Relaxed surfaces of Ba3Nb2O8 (R-3m)

Miller indices refer to the conventional cell with roughly a = 6.0 Å, c = 21.3 Å. A slab's termination, or an adsorbate's site, needn't be the most stable one. Unless it was free, the lattice is the bulk crystal's, which may come from another functional.

A (01-15) slab with NH3 added as an adsorbate (Ba9H3NNb6O24), relaxed in r2SCAN with the first 13 atoms held:
43
Lattice="6.0604 0 0 3.0302 11.2803 0 0 0 25.0929" pbc="T T F"
O 5.473 4.409 6.782
O 4.612 0.967 6.939
O 1.69 1.171 7.169
O 5.782 7.407 7.404
Ba 6.096 10.236 7.814
Nb 6.128 0.816 7.946
Ba 3.37 3.132 7.948
Nb 6.022 5.635 7.98
Ba 3.127 7.652 8.143
O 3.155 10.265 8.379
O 1.736 5.367 8.58
O 4.779 5.31 9.333
O 5.836 1.844 9.465
O 3.032 0.125 10.027
O 7.473 8.299 10.036
O 4.415 8.215 10.362
O 2.794 3.114 10.661
Nb 6.065 8.042 11.203
Ba 6.059 3.594 11.282
Ba 3.016 5.852 11.326
Ba 2.892 10.393 11.266
Nb 2.999 1.397 11.358
O 6.317 6.343 11.935
O 4.592 1.265 12.294
O 1.528 1.084 12.437
O 6.323 9.354 12.472
O 4.256 4.175 13.219
O 3.491 7.507 13.239
O 1.294 4.077 14.051
O 2.906 10.41 14.174
Ba 6.001 1.763 14.474
Nb 3.064 3.753 14.594
Ba 5.71 6.259 14.66
Nb 3.006 8.596 14.665
Ba 6.042 10.461 14.696
O 3.264 1.961 15.089
O 7.413 8.203 15.366
O 4.473 8.51 15.745
O 3.685 4.855 15.898
H 4.972 3.708 16.931
N 5.709 3.026 17.159
H 6.456 3.537 17.62
H 5.309 2.425 17.872

A (01-15) slab with NH3 added as an adsorbate (Ba9H3NNb6O24), relaxed in r2SCAN with the first 13 atoms held:
43
Lattice="6.0604 0 0 3.0302 11.2803 0 0 0 25.0929" pbc="T T F"
O 5.473 4.409 6.782
O 4.612 0.967 6.939
O 1.69 1.171 7.169
O 5.782 7.407 7.404
Ba 6.096 10.236 7.814
Nb 6.128 0.816 7.946
Ba 3.37 3.132 7.948
Nb 6.022 5.635 7.98
Ba 3.127 7.652 8.143
O 3.155 10.265 8.379
O 1.736 5.367 8.58
O 4.779 5.31 9.333
O 5.836 1.844 9.465
O 3.03 0.122 10.027
O 7.471 8.299 10.038
O 4.413 8.21 10.369
O 2.805 3.115 10.654
Nb 6.065 8.036 11.207
Ba 6.052 3.582 11.29
Ba 3.016 5.844 11.325
Ba 2.889 10.394 11.268
Nb 2.997 1.398 11.355
O 6.32 6.335 11.933
O 4.586 1.259 12.295
O 1.514 1.103 12.422
O 6.319 9.343 12.481
O 4.245 4.167 13.22
O 3.489 7.486 13.249
O 1.289 4.073 14.098
O 2.917 10.4 14.162
Ba 6.004 1.75 14.486
Nb 3.069 3.735 14.606
Ba 5.712 6.256 14.659
Nb 3.009 8.588 14.666
Ba 6.044 10.451 14.708
O 3.262 1.935 15.08
O 7.417 8.2 15.373
O 4.475 8.502 15.747
O 3.721 4.807 15.915
H 5.049 3.65 16.969
N 5.808 2.992 17.179
H 6.593 3.542 17.511
H 5.495 2.445 17.973
